Relaxed surfaces of Pd3As (I-4)

Miller indices refer to the conventional cell with roughly a = 10.1 Å, c = 4.8 Å. A slab's termination, or an adsorbate's site, needn't be the most stable one. Unless it was free, the lattice is the bulk crystal's, which may come from another functional.

A (001) slab (16 As and 48 Pd atoms), relaxed in RPBE with the first 24 atoms held:
64
Lattice="10.2049 0 0 0 10.2049 0 0 0 24.3869" pbc="T T F"
Pd 7.958 3.345 10.939
Pd 0.788 3.959 10.909
Pd 9.417 6.246 10.909
Pd 2.247 6.86 10.939
Pd 6.246 0.788 11.007
Pd 3.345 2.247 10.976
Pd 6.86 7.958 10.976
Pd 3.959 9.417 11.007
Pd 1.38 0.326 12.083
As 2.882 4.649 12.097
As 7.323 5.556 12.097
Pd 8.825 9.879 12.083
As 9.752 2.22 12.29
Pd 5.428 3.723 12.304
Pd 4.776 6.482 12.304
As 0.453 7.985 12.29
Pd 4.315 1.143 13.38
Pd 7.35 1.758 13.411
Pd 1.758 2.855 13.448
Pd 8.447 7.35 13.448
Pd 2.855 8.447 13.411
Pd 5.89 9.062 13.38
Pd 9.062 4.315 13.478
Pd 1.143 5.89 13.478
Pd 1.362 0.292 7.356
As 9.751 2.155 7.351
As 0.454 8.05 7.351
Pd 8.843 9.913 7.356
Pd 4.305 1.139 8.522
Pd 7.355 1.832 8.494
Pd 1.718 2.885 8.529
Pd 8.487 7.32 8.529
Pd 2.85 8.373 8.494
Pd 5.9 9.066 8.522
Pd 9.189 4.184 8.608
Pd 1.016 6.021 8.608
As 2.233 0.445 9.64
Pd 3.675 4.787 9.643
Pd 6.53 5.418 9.643
As 7.972 9.76 9.64
As 5.517 2.998 9.708
As 4.688 7.207 9.708
Pd 9.859 1.366 9.819
Pd 0.346 8.839 9.819
Pd 3.736 4.757 14.568
Pd 6.468 5.448 14.568
As 2.104 0.415 14.679
Pd 9.89 1.427 14.744
As 5.547 2.87 14.747
As 4.658 7.335 14.747
Pd 0.315 8.778 14.744
As 8.101 9.79 14.679
Pd 0.918 4.087 15.779
Pd 9.287 6.118 15.779
Pd 6.242 0.798 15.865
Pd 3.27 2.253 15.893
Pd 7.987 3.384 15.858
Pd 2.218 6.821 15.858
Pd 6.935 7.952 15.893
Pd 3.963 9.407 15.865
Pd 5.395 3.741 17.031
As 2.947 4.649 17.036
As 7.257 5.556 17.036
Pd 4.81 6.464 17.031

A (001) slab with O added as an adsorbate (16 As, 1 O and 48 Pd atoms), relaxed in RPBE with the first 32 atoms held:
65
Lattice="10.2049 0 0 0 10.2049 0 0 0 24.3869" pbc="T T F"
Pd 1.362 0.292 6.106
As 9.751 2.155 6.101
As 0.454 8.05 6.101
Pd 8.843 9.913 6.106
Pd 7.355 1.832 7.244
Pd 2.85 8.373 7.244
Pd 4.305 1.139 7.272
Pd 1.718 2.885 7.279
Pd 8.487 7.32 7.279
Pd 5.9 9.066 7.272
Pd 9.189 4.184 7.358
Pd 1.016 6.021 7.358
As 2.233 0.445 8.39
Pd 3.675 4.787 8.393
Pd 6.53 5.418 8.393
As 7.972 9.76 8.39
As 5.517 2.998 8.458
As 4.688 7.207 8.458
Pd 9.859 1.366 8.569
Pd 0.346 8.839 8.569
Pd 3.345 2.247 9.726
Pd 7.958 3.345 9.689
Pd 0.788 3.959 9.659
Pd 9.417 6.246 9.659
Pd 2.247 6.86 9.689
Pd 6.86 7.958 9.726
Pd 6.246 0.788 9.757
Pd 3.959 9.417 9.757
Pd 1.38 0.326 10.833
As 2.882 4.649 10.847
As 7.323 5.556 10.847
Pd 8.825 9.879 10.833
As 9.762 2.167 11.018
Pd 5.445 3.69 10.99
Pd 4.794 6.501 11
As 0.443 8.037 11.028
Pd 4.096 0.955 12.139
Pd 1.76 2.856 12.147
Pd 8.414 7.367 12.142
Pd 2.814 8.419 12.148
Pd 7.412 1.778 12.157
Pd 9.113 4.261 12.188
Pd 1.063 5.927 12.183
Pd 6.041 9.12 12.181
Pd 3.779 4.763 13.247
As 5.397 2.724 13.342
Pd 6.579 5.409 13.368
As 4.713 7.315 13.429
Pd 9.975 1.333 13.466
Pd 0.266 8.69 13.542
As 8.102 9.798 13.493
As 2.072 0.29 13.56
Pd 0.847 4.048 14.468
Pd 9.288 6.136 14.472
Pd 2.225 6.776 14.55
Pd 6.247 0.836 14.634
Pd 3.222 2.26 14.61
Pd 8.114 3.17 14.577
Pd 4.026 9.352 14.609
Pd 6.946 8.005 14.712
Pd 5.462 3.794 15.56
As 2.883 4.611 15.707
As 7.536 5.226 15.838
Pd 4.696 6.457 15.753
O 6.722 6.675 16.549

A (001) slab with O added as an adsorbate (16 As, 1 O and 48 Pd atoms), relaxed in RPBE with the first 32 atoms held:
65
Lattice="10.2049 0 0 0 10.2049 0 0 0 24.3869" pbc="T T F"
Pd 1.362 0.292 6.106
As 9.751 2.155 6.101
As 0.454 8.05 6.101
Pd 8.843 9.913 6.106
Pd 7.355 1.832 7.244
Pd 2.85 8.373 7.244
Pd 4.305 1.139 7.272
Pd 1.718 2.885 7.279
Pd 8.487 7.32 7.279
Pd 5.9 9.066 7.272
Pd 9.189 4.184 7.358
Pd 1.016 6.021 7.358
As 2.233 0.445 8.39
Pd 3.675 4.787 8.393
Pd 6.53 5.418 8.393
As 7.972 9.76 8.39
As 5.517 2.998 8.458
As 4.688 7.207 8.458
Pd 9.859 1.366 8.569
Pd 0.346 8.839 8.569
Pd 3.345 2.247 9.726
Pd 7.958 3.345 9.689
Pd 0.788 3.959 9.659
Pd 9.417 6.246 9.659
Pd 2.247 6.86 9.689
Pd 6.86 7.958 9.726
Pd 6.246 0.788 9.757
Pd 3.959 9.417 9.757
Pd 1.38 0.326 10.833
As 2.882 4.649 10.847
As 7.323 5.556 10.847
Pd 8.825 9.879 10.833
As 9.747 2.185 11.027
Pd 5.437 3.692 10.992
Pd 4.8 6.517 11.045
As 0.456 8.038 11.014
Pd 4.15 0.998 12.131
Pd 1.754 2.831 12.145
Pd 2.849 8.44 12.137
Pd 7.415 1.809 12.168
Pd 9.124 4.318 12.205
Pd 1.118 5.952 12.194
Pd 8.458 7.338 12.158
Pd 6.065 9.141 12.187
Pd 3.682 4.723 13.256
Pd 6.459 5.3 13.31
As 5.408 2.755 13.373
As 2.074 0.386 13.492
Pd 9.93 1.39 13.5
As 4.696 7.355 13.483
Pd 0.316 8.784 13.488
As 8.142 9.781 13.506
Pd 0.842 3.997 14.48
Pd 9.658 6.359 14.531
Pd 6.271 0.809 14.607
Pd 8.12 3.284 14.614
Pd 2.3 6.822 14.569
Pd 7.001 7.785 14.601
Pd 3.989 9.422 14.593
Pd 3.25 2.237 14.652
As 7.7 5.484 15.551
Pd 5.49 3.557 15.656
As 2.853 4.605 15.711
Pd 4.812 6.25 15.678
O 6.543 5.277 16.875

A (001) slab (16 As and 48 Pd atoms), relaxed in RPBE with the first 32 atoms held:
64
Lattice="10.2049 0 0 0 10.2049 0 0 0 24.3869" pbc="T T F"
Pd 1.362 0.292 6.106
As 9.751 2.155 6.101
As 0.454 8.05 6.101
Pd 8.843 9.913 6.106
Pd 7.355 1.832 7.244
Pd 2.85 8.373 7.244
Pd 4.305 1.139 7.272
Pd 1.718 2.885 7.279
Pd 8.487 7.32 7.279
Pd 5.9 9.066 7.272
Pd 9.189 4.184 7.358
Pd 1.016 6.021 7.358
As 2.233 0.445 8.39
Pd 3.675 4.787 8.393
Pd 6.53 5.418 8.393
As 7.972 9.76 8.39
As 5.517 2.998 8.458
As 4.688 7.207 8.458
Pd 9.859 1.366 8.569
Pd 0.346 8.839 8.569
Pd 3.345 2.247 9.726
Pd 7.958 3.345 9.689
Pd 0.788 3.959 9.659
Pd 9.417 6.246 9.659
Pd 2.247 6.86 9.689
Pd 6.86 7.958 9.726
Pd 6.246 0.788 9.757
Pd 3.959 9.417 9.757
Pd 1.38 0.326 10.833
As 2.882 4.649 10.847
As 7.323 5.556 10.847
Pd 8.825 9.879 10.833
As 9.765 2.159 11.033
Pd 5.432 3.689 10.964
Pd 4.772 6.512 10.964
As 0.444 8.046 11.035
Pd 4.064 0.939 12.147
Pd 1.761 2.862 12.142
Pd 8.446 7.343 12.142
Pd 6.141 9.269 12.144
Pd 7.438 1.823 12.196
Pd 9.128 4.268 12.201
Pd 1.083 5.938 12.201
Pd 2.769 8.38 12.197
As 5.346 2.774 13.323
Pd 3.707 4.855 13.258
Pd 6.503 5.338 13.26
As 4.867 7.43 13.319
As 2.07 0.269 13.59
Pd 9.995 1.437 13.556
Pd 0.214 8.752 13.565
As 8.137 9.923 13.582
Pd 0.888 4.064 14.494
Pd 9.317 6.129 14.491
Pd 6.197 0.904 14.639
Pd 3.2 2.261 14.598
Pd 7.01 7.935 14.598
Pd 4.026 9.302 14.633
Pd 8.133 3.41 14.661
Pd 2.079 6.782 14.665
Pd 5.429 3.732 15.587
Pd 4.785 6.464 15.584
As 2.947 4.632 15.715
As 7.262 5.564 15.715
